Relaxed structures: P21/m HfS3(001) on Cmc21 Al4CO4(110)

5 cells of HfS3(001) on 2 of Al4CO4(110), with [100] along [1-10]; the film is strained by +1.1% and +0.6% in the plane and −0.3% along its normal. The learned potential PET-MAD placed the film on the substrate, for up to three pairs of terminations. DFT then relaxed up to 6 Å on each side of the interface, with the rest of the substrate held and the rest of the film rigid, and the same atoms of each slab alone.

The interface (64 Al, 16 C, 30 Hf, 64 O and 90 S atoms), relaxed in r2SCAN+rVV10:
264
Lattice="5.126 0 0 0 18.1464 0 0 0 60.48" pbc="T T F"
O 0.474 2.805 7.721
O 0.474 11.878 7.721
Al 4.39 1.925 8.544
Al 4.39 10.998 8.544
Al 1.533 3.632 8.745
Al 1.533 12.705 8.745
O 4.766 0.342 9.008
O 4.766 9.415 9.008
C 3.118 2.967 9.533
C 3.118 12.04 9.533
O 0.58 4.894 9.576
O 0.58 13.967 9.576
O 3.067 6.008 9.675
O 3.067 15.081 9.675
Al 3.996 4.625 10.149
Al 1.474 6.336 10.122
Al 3.996 13.698 10.149
Al 1.474 15.409 10.122
Al 4.904 9.049 10.684
Al 4.904 18.122 10.684
Al 2.468 1.869 10.973
Al 2.468 10.943 10.973
O 3.256 0.305 11.359
O 0.736 1.397 11.381
C 0.732 7.489 11.389
O 3.256 9.379 11.359
O 0.736 10.47 11.381
C 0.732 16.562 11.389
O 4.222 4.814 11.942
O 4.222 13.887 11.942
Al 2.175 8.342 12.358
Al 2.175 17.416 12.358
O 2.462 2.725 12.549
Al 4.776 6.43 12.532
O 2.462 11.798 12.549
Al 4.776 15.503 12.532
Al 0.98 1.893 13.131
O 3.298 7.243 13.124
Al 0.98 10.967 13.131
O 3.298 16.316 13.124
Al 3.605 3.798 13.315
Al 3.605 12.871 13.315
O 1.604 0.299 13.741
O 1.604 9.372 13.741
C 5.036 2.943 14.293
O 5.043 5.942 14.297
C 5.036 12.017 14.293
O 5.043 15.015 14.297
O 2.533 4.835 14.368
O 2.533 13.909 14.368
Al 3.314 6.432 14.713
Al 3.314 15.505 14.713
Al 0.853 4.527 14.929
Al 0.853 13.601 14.929
Al 1.713 9.064 15.509
Al 1.713 18.137 15.509
Al 4.379 1.895 15.725
Al 4.379 10.968 15.725
O 0.034 0.299 16.07
O 2.65 1.405 16.141
C 2.657 7.48 16.145
O 0.034 9.372 16.07
O 2.65 10.479 16.141
C 2.657 16.553 16.145
O 0.963 4.835 16.696
O 0.963 13.909 16.696
Al 4.091 8.337 17.112
Al 4.091 17.41 17.112
O 4.395 2.708 17.317
Al 1.576 6.432 17.291
O 4.395 11.781 17.317
Al 1.576 15.505 17.291
Al 2.912 1.895 17.899
O 0.093 7.245 17.873
Al 2.912 10.968 17.899
O 0.093 16.318 17.873
Al 0.397 3.8 18.078
Al 0.397 12.874 18.078
O 3.525 0.299 18.494
O 3.525 9.372 18.494
C 1.831 2.943 19.045
O 1.838 5.942 19.049
C 1.831 12.017 19.045
O 1.838 15.015 19.049
O 4.454 4.835 19.12
O 4.454 13.909 19.12
Al 0.11 6.432 19.466
Al 0.11 15.505 19.466
Al 2.775 4.527 19.681
Al 2.775 13.601 19.681
Al 3.635 9.064 20.261
Al 3.635 18.137 20.261
Al 1.174 1.895 20.477
Al 1.174 10.968 20.477
O 1.955 0.299 20.822
O 1.955 9.372 20.822
O 4.572 1.405 20.893
C 4.578 7.48 20.897
O 4.572 10.479 20.893
C 4.578 16.553 20.897
O 2.893 13.934 21.431
O 2.898 4.811 21.456
Al 0.887 8.332 21.865
Al 0.878 17.415 21.879
O 1.203 2.683 22.087
Al 3.507 6.414 22.055
O 1.187 11.789 22.053
Al 3.506 15.52 22.055
O 2.017 7.239 22.62
Al 4.838 10.972 22.631
O 2.035 16.357 22.647
Al 4.847 1.883 22.681
Al 2.31 12.901 22.782
Al 2.318 3.793 22.857
O 0.311 9.383 23.231
O 0.271 0.264 23.285
C 3.738 12.039 23.736
O 3.73 5.909 23.812
O 1.234 13.936 23.766
O 3.76 15.008 23.807
C 3.752 2.923 23.855
O 1.219 4.825 23.85
Al 1.996 6.401 24.202
Al 2.027 15.483 24.206
Al 4.722 13.562 24.423
Al 4.697 4.512 24.547
Al 0.499 9.2 25.016
Al 3.012 10.937 25.038
Al 0.497 0.041 25.091
Al 3.027 1.733 25.117
O 1.432 1.421 25.586
C 1.343 7.536 25.604
O 3.927 9.518 25.554
O 1.454 10.551 25.569
O 3.923 0.302 25.728
C 1.374 16.517 25.684
O 4.937 13.749 26.115
O 4.841 4.917 26.223
Al 2.903 8.292 26.329
Al 2.951 17.152 26.531
Al 0.161 15.332 26.608
Al 0.111 6.512 26.676
O 3.969 7.47 27.329
O 3.995 16.118 27.37
S 0.738 6.573 29.195
S 2.588 10.165 29.213
S 0.619 13.969 29.218
S 2.477 17.581 29.184
S 0.524 2.986 29.343
S 2.603 2.991 29.304
S 0.512 10.245 29.345
S 2.693 13.845 29.36
S 0.426 17.559 29.497
S 2.772 6.524 29.594
Hf 1.593 12.053 30.825
Hf 1.57 1.207 30.889
Hf 1.585 4.757 30.915
Hf 1.603 8.416 30.872
Hf 1.606 15.698 30.858
S 4.139 1.178 31.783
S 4.158 4.783 31.792
S 4.166 8.43 31.772
S 4.158 12.055 31.752
S 4.156 15.687 31.767
S 1.569 6.617 32.733
S 1.611 10.253 32.692
S 1.58 13.864 32.686
S 1.606 17.498 32.714
S 1.593 2.974 32.756
Hf 4.155 2.981 33.619
Hf 4.155 6.61 33.619
Hf 4.155 10.24 33.619
Hf 4.155 13.869 33.619
Hf 4.155 17.498 33.619
S 0.064 1.153 35.162
S 3.115 1.188 35.16
S 0.064 4.782 35.162
S 3.115 4.817 35.16
S 0.064 8.411 35.162
S 3.115 8.446 35.16
S 0.064 12.041 35.162
S 3.115 12.075 35.16
S 0.064 15.67 35.162
S 3.115 15.705 35.16
S 1.433 2.967 38.218
S 4.486 2.988 38.232
S 1.433 6.596 38.218
S 4.486 6.618 38.232
S 1.433 10.226 38.218
S 4.486 10.247 38.232
S 1.433 13.855 38.218
S 4.486 13.876 38.232
S 1.433 17.484 38.218
S 4.486 17.506 38.232
Hf 0.402 1.164 39.768
Hf 0.402 4.793 39.768
Hf 0.402 8.422 39.768
Hf 0.402 12.052 39.768
Hf 0.402 15.681 39.768
S 2.968 1.166 40.668
S 2.968 4.796 40.668
S 2.968 8.425 40.668
S 2.968 12.054 40.668
S 2.968 15.684 40.668
S 0.406 2.978 41.61
S 0.406 6.608 41.61
S 0.406 10.237 41.61
S 0.406 13.866 41.61
S 0.406 17.495 41.61
Hf 2.97 2.981 42.512
Hf 2.97 6.61 42.512
Hf 2.97 10.24 42.512
Hf 2.97 13.869 42.512
Hf 2.97 17.498 42.512
S 1.929 1.188 44.053
S 4.005 1.153 44.055
S 1.929 4.817 44.053
S 4.005 4.782 44.055
S 1.929 8.446 44.053
S 4.005 8.411 44.055
S 4.005 12.041 44.055
S 1.929 12.075 44.053
S 1.929 15.705 44.053
S 4.005 15.67 44.055
S 0.248 2.967 47.111
S 3.3 2.988 47.125
S 0.248 6.596 47.111
S 3.3 6.618 47.125
S 0.248 10.226 47.111
S 3.3 10.247 47.125
S 0.248 13.855 47.111
S 3.3 13.876 47.125
S 0.248 17.484 47.111
S 3.3 17.506 47.125
Hf 4.343 1.164 48.661
Hf 4.343 4.793 48.661
Hf 4.343 8.422 48.661
Hf 4.343 12.052 48.661
Hf 4.343 15.681 48.661
S 1.782 1.162 49.556
S 1.782 4.792 49.556
S 1.782 8.421 49.556
S 1.782 12.05 49.556
S 1.782 15.679 49.556
S 4.346 2.977 50.494
S 4.346 6.607 50.494
S 4.346 10.236 50.494
S 4.346 13.865 50.494
S 4.346 17.494 50.494
Hf 1.782 2.978 51.393
Hf 1.782 6.608 51.393
Hf 1.782 10.237 51.393
Hf 1.782 13.866 51.393
Hf 1.782 17.495 51.393
S 0.739 1.172 52.929
S 2.814 1.154 52.94
S 0.739 4.801 52.929
S 2.814 4.784 52.94
S 0.739 8.431 52.929
S 2.814 8.413 52.94
S 2.814 12.042 52.94
S 0.739 12.06 52.929
S 0.739 15.689 52.929
S 2.814 15.671 52.94

The strained slab of P21/m HfS3(001) alone (30 Hf and 90 S atoms), relaxed in r2SCAN+rVV10:
120
Lattice="5.126 0 0 0 18.1464 0 0 0 38.4" pbc="T T F"
S 2.654 2.948 7.387
S 0.572 2.952 7.392
S 0.572 6.581 7.392
S 2.654 6.577 7.388
S 0.572 10.211 7.392
S 2.654 10.206 7.388
S 0.572 13.84 7.392
S 2.654 13.835 7.388
S 0.572 17.47 7.392
S 2.654 17.465 7.388
Hf 1.615 1.135 8.934
Hf 1.615 4.764 8.934
Hf 1.615 8.394 8.934
Hf 1.615 12.023 8.934
Hf 1.615 15.652 8.934
S 4.178 1.135 9.836
S 4.178 4.764 9.836
S 4.178 8.394 9.836
S 4.178 12.023 9.836
S 4.178 15.652 9.836
S 1.615 2.95 10.779
S 1.615 6.579 10.779
S 1.614 10.208 10.779
S 1.614 13.838 10.779
S 1.615 17.467 10.779
Hf 4.177 2.949 11.68
Hf 4.177 6.578 11.68
Hf 4.177 10.207 11.68
Hf 4.177 13.836 11.68
Hf 4.177 17.466 11.68
S 0.086 1.12 13.223
S 3.137 1.155 13.221
S 0.086 4.75 13.223
S 3.137 4.784 13.221
S 0.086 8.379 13.223
S 3.137 8.414 13.221
S 0.086 12.008 13.223
S 3.137 12.043 13.221
S 0.086 15.637 13.223
S 3.137 15.672 13.221
S 1.456 2.935 16.279
S 4.508 2.956 16.293
S 1.456 6.564 16.279
S 4.508 6.585 16.293
S 1.456 10.193 16.279
S 4.508 10.214 16.293
S 1.456 13.823 16.279
S 4.508 13.844 16.293
S 1.456 17.452 16.279
S 4.508 17.473 16.293
Hf 0.425 1.131 17.829
Hf 0.425 4.761 17.829
Hf 0.425 8.39 17.829
Hf 0.425 12.019 17.829
Hf 0.425 15.649 17.829
S 2.99 1.134 18.729
S 2.99 4.763 18.729
S 2.99 8.393 18.729
S 2.99 12.022 18.729
S 2.99 15.651 18.729
S 0.428 2.946 19.671
S 0.428 6.575 19.671
S 0.428 10.204 19.671
S 0.428 13.834 19.671
S 0.428 17.463 19.671
Hf 2.992 2.949 20.573
Hf 2.992 6.578 20.573
Hf 2.992 10.207 20.573
Hf 2.992 13.836 20.573
Hf 2.992 17.466 20.573
S 4.027 1.12 22.116
S 1.952 1.155 22.114
S 4.027 4.75 22.116
S 1.952 4.784 22.114
S 1.952 8.414 22.114
S 4.027 8.379 22.116
S 1.952 12.043 22.114
S 4.027 12.008 22.116
S 4.027 15.637 22.116
S 1.952 15.672 22.114
S 0.27 2.935 25.171
S 3.322 2.956 25.186
S 0.27 6.564 25.171
S 3.322 6.585 25.186
S 0.27 10.193 25.171
S 3.322 10.214 25.186
S 0.27 13.823 25.171
S 3.322 13.844 25.186
S 0.27 17.452 25.171
S 3.322 17.473 25.186
Hf 4.365 1.131 26.722
Hf 4.365 4.761 26.722
Hf 4.365 8.39 26.722
Hf 4.365 12.019 26.722
Hf 4.365 15.649 26.722
S 1.805 1.13 27.617
S 1.805 4.759 27.617
S 1.805 8.388 27.617
S 1.805 12.018 27.617
S 1.805 15.647 27.617
S 4.369 2.945 28.555
S 4.369 6.574 28.555
S 4.369 10.203 28.555
S 4.369 13.833 28.555
S 4.369 17.462 28.555
Hf 1.804 2.946 29.454
Hf 1.804 6.575 29.454
Hf 1.804 10.204 29.454
Hf 1.804 13.834 29.454
Hf 1.804 17.463 29.454
S 0.761 1.139 30.99
S 2.836 1.122 31.001
S 0.761 4.769 30.99
S 2.836 4.751 31.001
S 0.761 8.398 30.99
S 2.836 8.38 31.001
S 0.761 12.027 30.99
S 2.836 12.01 31.001
S 2.836 15.639 31.001
S 0.761 15.657 30.99
